Relaxed structures: I41/amd YSi2(001) on I-4 Cu2ZnSnS4(100)

4 cells of YSi2(001) on 1 of Cu2ZnSnS4(100), with [1-10] along [010]; the film is strained by −3.5% and −3.7% in the plane and +4.7% along its normal. The learned potential PET-MAD placed the film on the substrate, for up to three pairs of terminations. DFT then relaxed up to 6 Å on each side of the interface, with the rest of the substrate held and the rest of the film rigid, and the same atoms of each slab alone.

The interface (18 Cu, 36 S, 32 Si, 9 Sn, 16 Y and 9 Zn atoms), relaxed in r2SCAN+rVV10:
120
Lattice="5.3958 0 0 0 10.7689 0 0 0 51.84" pbc="T T F"
S 1.843 4.797 6.624
S 3.369 6.274 6.728
Sn 2.123 8.341 7.838
Zn 5.387 5.524 8.014
Cu 2.264 3.329 8.213
Cu 0.347 10.395 8.603
S 1.499 1.409 9.146
S 4.068 4.079 9.299
S 4.008 9.297 9.311
S 1.252 6.74 9.522
Cu 2.706 5.37 10.617
Zn 2.773 10.751 10.61
Sn 0.036 2.68 10.701
Cu 5.345 8.118 10.764
S 4.066 6.667 11.969
S 1.294 9.521 11.979
S 4.011 1.289 12.095
S 1.458 4.083 12.078
Cu 0 0 13.374
Cu 2.698 2.692 13.374
Zn 0 5.385 13.374
Sn 2.698 8.077 13.374
S 1.393 1.3 14.645
S 3.968 4.085 14.679
S 1.305 6.684 14.802
S 4.125 9.469 14.767
Zn 2.698 0 16.072
Sn 0 2.692 16.072
Cu 2.698 5.385 16.072
Cu 0 8.077 16.072
S 4.091 6.684 17.343
S 1.27 9.469 17.377
S 4.003 1.3 17.5
S 1.428 4.085 17.465
Cu 0 0 18.77
Cu 2.698 2.692 18.77
Zn 0 5.385 18.77
Sn 2.698 8.077 18.77
S 1.393 1.3 20.04
S 3.968 4.085 20.075
S 1.305 6.684 20.197
S 4.125 9.469 20.163
Zn 2.698 0 21.468
Sn 0 2.692 21.468
Cu 2.698 5.385 21.468
Cu 0 8.077 21.468
S 4.091 6.684 22.738
S 1.27 9.469 22.773
S 4.003 1.3 22.895
S 1.428 4.085 22.861
Cu 0 0 24.166
Cu 2.698 2.692 24.166
Zn 0 5.385 24.166
Sn 2.698 8.077 24.166
S 1.38 1.272 25.432
S 3.958 4.065 25.441
S 1.292 6.711 25.563
S 4.084 9.54 25.583
Sn 5.297 2.589 26.843
Cu 2.636 5.341 26.809
Cu 0.136 8.243 26.828
Zn 2.611 0.029 26.964
S 4.115 6.771 27.808
S 1.417 3.929 28.117
S 3.933 1.302 28.414
S 1.387 9.399 28.364
Zn 5.283 5.317 29.11
Sn 3.391 8.324 29.649
Cu 2.894 2.475 30.223
Cu 0.212 9.996 30.24
S 1.787 6.244 30.292
Si 3.357 4.76 30.625
S 0.608 2.401 31.086
Si 4.373 0.933 31.411
Si 1.733 9.12 31.845
Si 4.638 6.286 31.861
Y 4.446 9.011 32.811
Y 1.849 1.013 33
Y 1.819 6.346 33.035
Y 4.525 3.621 33.104
Si 4.552 0.896 34.053
Si 1.822 3.671 34.211
Si 4.484 6.356 34.218
Si 1.775 9.068 34.15
Si 0.448 2.262 35.478
Si 0.45 7.71 35.489
Si 3.201 10.379 35.455
Si 3.157 5.012 35.551
Y 3.17 2.287 36.709
Y 0.456 5.003 36.739
Y 0.47 10.387 36.734
Y 3.16 7.7 36.759
Si 0.464 2.308 37.951
Si 3.162 5 37.951
Si 0.464 7.692 37.951
Si 3.162 10.385 37.951
Si 1.815 0.963 39.306
Si 4.513 3.655 39.306
Si 1.815 6.347 39.306
Si 4.513 9.04 39.306
Y 4.513 0.964 40.467
Y 1.815 3.656 40.467
Y 4.513 6.348 40.467
Y 1.815 9.04 40.467
Si 1.813 0.965 41.675
Si 4.511 3.657 41.675
Si 1.813 6.349 41.675
Si 4.511 9.042 41.675
Si 3.168 2.305 43.001
Si 0.47 4.997 43.001
Si 3.168 7.689 43.001
Si 0.47 10.382 43.001
Y 0.468 2.306 44.168
Y 3.166 4.998 44.168
Y 0.468 7.69 44.168
Y 3.166 10.382 44.168
Si 3.163 2.306 45.317
Si 0.465 4.998 45.317
Si 3.163 7.691 45.317
Si 0.465 10.383 45.317

The strained slab of I41/amd YSi2(001) alone (32 Si and 16 Y atoms), relaxed in r2SCAN+rVV10:
48
Lattice="5.3958 0 0 0 10.7689 0 0 0 26.88" pbc="T T F"
Si 4.517 0.953 6.626
Si 1.819 3.645 6.626
Si 4.517 6.338 6.626
Si 1.819 9.03 6.626
Y 1.819 0.954 7.779
Y 4.517 3.646 7.78
Y 1.819 6.338 7.779
Y 4.517 9.03 7.779
Si 4.517 0.954 8.966
Si 1.819 3.646 8.966
Si 4.517 6.339 8.966
Si 1.819 9.031 8.965
Si 0.471 2.299 10.307
Si 3.169 4.991 10.307
Si 0.471 7.684 10.307
Si 3.169 10.376 10.307
Y 3.17 2.299 11.513
Y 0.472 4.992 11.513
Y 3.17 7.684 11.513
Y 0.472 10.376 11.513
Si 0.473 2.299 12.762
Si 3.171 4.991 12.762
Si 0.473 7.683 12.762
Si 3.171 10.376 12.762
Si 1.824 0.954 14.117
Si 4.522 3.646 14.117
Si 1.824 6.338 14.117
Si 4.522 9.03 14.117
Y 4.521 0.955 15.278
Y 1.823 3.647 15.278
Y 4.521 6.339 15.278
Y 1.823 9.031 15.278
Si 1.822 0.956 16.486
Si 4.52 3.648 16.486
Si 1.822 6.34 16.486
Si 4.52 9.033 16.486
Si 3.176 2.296 17.813
Si 0.479 4.988 17.813
Si 3.176 7.68 17.813
Si 0.479 10.372 17.813
Y 0.477 2.297 18.979
Y 3.175 4.989 18.979
Y 0.477 7.681 18.979
Y 3.175 10.373 18.979
Si 3.171 2.297 20.128
Si 0.473 4.989 20.128
Si 3.171 7.682 20.128
Si 0.473 10.374 20.128

The interface (18 Cu, 36 S, 32 Si, 9 Sn, 16 Y and 9 Zn atoms), relaxed in r2SCAN+rVV10:
120
Lattice="5.3958 0 0 0 10.7689 0 0 0 53.76" pbc="T T F"
S 1.429 9.623 7.408
S 3.938 6.584 7.472
Sn 2.661 8.156 8.721
Cu 0.255 10.191 9.114
Zn 5.148 5.97 9.172
Cu 2.686 2.675 9.94
S 1.24 1.166 10.266
S 4.138 4.163 10.318
S 1.423 6.748 10.416
S 4.058 9.38 10.396
Cu 2.729 5.372 11.693
Cu 0.019 8.05 11.677
Zn 2.709 10.719 11.69
Sn 0.029 2.676 11.781
S 4.102 6.687 12.992
S 1.262 9.462 13.03
S 1.463 4.11 13.127
S 3.975 1.28 13.155
Cu 0 0 14.419
Cu 2.698 2.692 14.419
Zn 0 5.385 14.419
Sn 2.698 8.077 14.419
S 1.393 1.3 15.689
S 3.968 4.085 15.724
S 1.305 6.684 15.846
S 4.125 9.469 15.812
Zn 2.698 0 17.117
Sn 0 2.692 17.117
Cu 2.698 5.385 17.117
Cu 0 8.077 17.117
S 4.091 6.684 18.387
S 1.27 9.469 18.422
S 4.003 1.3 18.544
S 1.428 4.085 18.509
Cu 0 0 19.815
Cu 2.698 2.692 19.815
Zn 0 5.385 19.815
Sn 2.698 8.077 19.815
S 1.393 1.3 21.085
S 3.968 4.085 21.12
S 1.305 6.684 21.242
S 4.125 9.469 21.207
Zn 2.698 0 22.512
Sn 0 2.692 22.512
Cu 2.698 5.385 22.512
Cu 0 8.077 22.512
S 4.091 6.684 23.783
S 1.27 9.469 23.818
S 4.003 1.3 23.94
S 1.428 4.085 23.905
Cu 0 0 25.21
Cu 2.698 2.692 25.21
Zn 0 5.385 25.21
Sn 2.698 8.077 25.21
S 1.314 1.397 26.453
S 3.962 4.082 26.549
S 1.342 6.61 26.626
S 4.142 9.484 26.576
Zn 2.691 0.137 27.775
Cu 5.349 7.97 27.832
Sn 0.02 2.78 28.017
Cu 2.597 5.262 28.015
S 1.415 9.374 28.897
S 4.104 6.569 29.119
S 3.865 1.434 29.398
S 1.485 3.984 29.582
Cu 5.223 10.53 29.863
Sn 3.349 8.609 30.331
Zn 5.326 5.392 30.692
Cu 2.803 2.662 31.24
S 1.38 7.231 31.554
S 0.37 10.509 32.08
Si 4.078 4.213 32.434
Si 1.885 1.199 32.824
Si 2.409 5.94 32.872
Si 4.387 8.96 33.019
Y 4.492 1.002 34.144
Y 1.808 9.102 34.053
Y 4.866 6.4 34.214
Y 1.849 3.661 34.318
Si 4.573 3.694 35.065
Si 1.807 0.974 35.222
Si 2.106 6.452 35.216
Si 4.58 9.081 35.363
Si 0.489 2.37 36.613
Si 3.338 5.026 36.557
Si 0.665 7.723 36.609
Si 3.193 10.457 36.608
Y 0.592 5.056 37.826
Y 3.247 2.349 37.864
Y 3.289 7.732 37.889
Y 0.547 10.419 37.861
Si 0.564 2.341 39.105
Si 3.262 5.033 39.105
Si 0.564 7.725 39.105
Si 3.262 10.418 39.105
Si 4.613 0.994 40.461
Si 1.915 3.686 40.461
Si 4.613 6.378 40.461
Si 1.915 9.07 40.461
Y 1.915 0.993 41.621
Y 4.613 3.685 41.621
Y 1.915 6.377 41.621
Y 4.613 9.07 41.621
Si 4.611 0.992 42.829
Si 1.913 3.684 42.829
Si 4.611 6.376 42.829
Si 1.913 9.068 42.829
Si 3.268 2.344 44.156
Si 0.57 5.036 44.156
Si 3.268 7.728 44.156
Si 0.57 10.421 44.156
Y 0.568 2.343 45.323
Y 3.266 5.035 45.323
Y 0.568 7.728 45.323
Y 3.266 10.42 45.323
Si 3.263 2.343 46.471
Si 0.565 5.035 46.471
Si 3.263 7.727 46.471
Si 0.565 10.419 46.471
